Relaxed crystal structures

Li2AgF4 (P21/c), relaxed in r2SCAN:
{"group": "P2_1/c", "cell": {"a": 6.385, "b": 5.355, "c": 5.506, "beta": 114.55}, "sites": [["Ag", "2a", 0, 0, 0], ["Li", "4e", 0.4529, 0.2467, 0.4807], ["F", "4e", 0.1154, 0.1948, 0.3577], ["F", "4e", 0.4398, 0.9733, 0.2162]]}

LiAgF3 (Pca21), relaxed in r2SCAN:
{"group": "Pca2_1", "cell": {"a": 5.286, "b": 8.735, "c": 5.508}, "sites": [["Ag", "4a", -0.0006, 0.164, 0], ["Li", "4a", 0.245, 0.4673, 0.2559], ["F", "4a", 0.1892, 0.2445, 0.3066], ["F", "4a", 0.8153, 0.0842, 0.6914], ["F", "4a", 0.9708, 0.4563, 0.0045]]}

AgCdF4 (C2/m), relaxed in r2SCAN:
{"group": "C2/m", "cell": {"a": 5.502, "b": 5.464, "c": 5.409, "beta": 98.37}, "sites": [["Ag", "2a", 0, 0, 0], ["Cd", "2d", 0, 0.5, 0.5], ["F", "8j", 0.2001, 0.2462, 0.2542]]}

LiAgF3 (P21/c), relaxed in r2SCAN:
{"group": "P2_1/c", "cell": {"a": 8.688, "b": 5.351, "c": 5.59, "beta": 89.86}, "sites": [["Ag", "4e", 0.1619, 0.0016, 0.2494], ["Li", "4e", 0.4708, 0.2492, 0.5024], ["F", "4e", 0.2476, 0.227, 0.5197], ["F", "4e", 0.0777, 0.7671, 0.9828], ["F", "4e", 0.4586, 0.9683, 0.2475]]}
